Relaxed point defects in SbY2Ga2 (R-3m)

Each is one defect in a periodic cell, named by the atoms that it adds and removes. Nearby atoms may have rearranged, and its site needn't be the most stable one. Unless it was free, the lattice is the bulk crystal's, which may come from another functional.

One Y vacancy (Ga20Sb10Y19), relaxed in r2SCAN:
49
Lattice="4.2418 4.898 7.8294 10.6045 -3.6735 0 -4.2418 9.796 -7.8294" pbc="T T T"
Y -2.118 8.575 -6.011
Y 2.113 8.569 -6.007
Ga 6.368 3.678 -4.063
Ga 0.001 7.342 -4.106
Ga 4.244 7.348 -4.099
Ga -2.115 11.018 -4.092
Ga 2.125 3.666 -3.995
Ga 2.124 6.11 -3.751
Ga 8.486 2.452 -3.719
Ga 6.364 6.125 -3.749
Ga 0.006 9.786 -3.721
Ga 4.241 9.796 -3.73
Y 6.367 1.276 -1.774
Y -0.021 4.896 -1.808
Y 4.271 4.909 -1.777
Y 8.469 4.906 -1.777
Y 2.144 8.556 -1.782
Y 6.353 8.555 -1.79
Y -0.008 12.223 -1.781
Sb 0.01 0.009 -0.007
Sb 4.235 0 -0.013
Sb 8.475 -0.004 0.011
Sb 2.122 3.672 -0.012
Sb 10.597 3.676 0.005
Sb 8.42 7.322 0.047
Sb 2.123 11.015 0.019
Sb 6.368 11.017 0
Sb 6.365 3.766 0.094
Sb 4.303 7.307 0.06
Y 10.61 -1.218 1.816
Y 4.254 2.449 1.788
Y 8.469 2.447 1.804
Y 2.126 6.135 1.794
Y 10.585 6.14 1.803
Y 4.238 9.774 1.798
Y 8.501 9.785 1.793
Ga 6.361 1.216 3.749
Ga 10.602 1.232 3.727
Ga 2.115 8.577 3.745
Ga 4.245 4.898 3.833
Ga 8.471 4.903 3.834
Ga 8.494 7.354 4.035
Ga 12.73 0.004 4.055
Ga 6.349 3.648 4.081
Ga 10.595 3.689 4.09
Ga 4.226 7.354 4.056
Y 8.475 2.431 6.017
Y 12.725 2.461 6.02
Y 6.359 6.123 5.968

One Ga vacancy (Ga19Sb10Y20), relaxed in r2SCAN:
49
Lattice="4.2418 4.898 7.8294 10.6045 -3.6735 0 -4.2418 9.796 -7.8294" pbc="T T T"
Sb 6.363 6.122 -7.758
Y -2.117 8.567 -5.973
Y 2.135 8.566 -5.993
Ga 2.122 3.68 -4.078
Ga -0.009 7.342 -4.078
Ga 6.352 3.8 -4.02
Ga 4.357 7.278 -4.021
Ga 8.381 7.289 -4.006
Ga 2.143 6.151 -3.753
Ga -0.019 9.82 -3.751
Ga 4.242 9.764 -3.753
Ga 8.445 2.455 -3.742
Y 2.114 1.219 -1.797
Y 6.359 1.225 -1.807
Y -0.002 4.907 -1.81
Y 4.204 4.875 -1.833
Y 8.512 4.874 -1.835
Y 2.12 8.573 -1.818
Y 6.364 8.617 -1.833
Y -0.002 12.253 -1.803
Sb 4.244 -0.007 0.017
Sb 8.489 -0.002 0.004
Sb 2.115 3.67 0.013
Sb 6.354 3.69 -0.008
Sb 10.607 3.686 0.018
Sb 4.258 7.34 -0.021
Sb 8.465 7.34 -0.019
Sb 2.118 11.026 0.006
Sb 6.368 11.022 0.013
Y 4.233 2.442 1.832
Y 8.482 2.448 1.813
Y 2.127 6.125 1.813
Y 6.364 6.129 1.812
Y 10.601 6.149 1.831
Y 4.241 9.797 1.817
Y 8.475 9.785 1.848
Y 10.603 -1.214 1.854
Ga 6.37 1.219 3.742
Ga 10.61 1.227 3.74
Ga 8.477 4.895 3.735
Ga 2.123 8.571 3.72
Ga 4.241 4.906 3.767
Ga 12.739 -0.025 4.087
Ga 6.36 3.668 4.098
Ga 10.606 3.676 4.117
Ga 8.506 7.349 4.08
Ga 4.244 7.352 4.105
Y 8.485 2.444 6.024
Y 12.732 2.443 6.028

One Sb vacancy (Ga20Sb9Y20), relaxed in r2SCAN:
49
Lattice="4.2418 4.898 7.8294 10.6045 -3.6735 0 -4.2418 9.796 -7.8294" pbc="T T T"
Y 4.226 4.892 -5.957
Y -2.106 8.566 -5.958
Y 2.116 8.568 -6.018
Ga 2.122 3.678 -4.144
Ga 6.363 3.662 -4.11
Ga -0.002 7.346 -4.14
Ga 4.224 7.357 -4.122
Ga -2.11 11.021 -4.122
Ga 6.358 6.122 -3.854
Ga 8.487 2.445 -3.679
Ga 2.116 6.122 -3.69
Ga 0.006 9.79 -3.672
Ga 4.243 9.802 -3.685
Y 0.005 12.231 -1.873
Y 6.356 1.21 -1.8
Y -0.005 4.887 -1.811
Y 4.225 4.882 -1.801
Y 8.494 4.905 -1.805
Y 2.116 8.591 -1.799
Y 6.364 8.585 -1.81
Sb 8.504 -0.058 -0.003
Sb 4.188 -0.003 0.004
Sb 2.092 3.622 0.008
Sb 6.362 3.678 0.001
Sb 0 7.347 0
Sb 4.243 7.342 -0.001
Sb 8.513 7.398 -0.008
Sb 6.417 11.024 -0.004
Sb 2.1 11.079 0.003
Y 4.241 2.435 1.81
Y 8.489 2.43 1.799
Y 2.11 6.116 1.805
Y 6.38 6.138 1.801
Y 10.61 6.133 1.811
Y 4.248 9.81 1.8
Y 10.6 -1.211 1.873
Ga 6.362 1.219 3.685
Ga 10.599 1.23 3.672
Ga 8.489 4.898 3.69
Ga 2.118 8.575 3.679
Ga 4.247 4.898 3.854
Ga 12.714 -0.001 4.122
Ga 6.38 3.663 4.122
Ga 10.607 3.675 4.14
Ga 8.483 7.343 4.144
Ga 4.241 7.359 4.11
Y 8.489 2.452 6.018
Y 12.71 2.454 5.958
Y 6.378 6.128 5.957
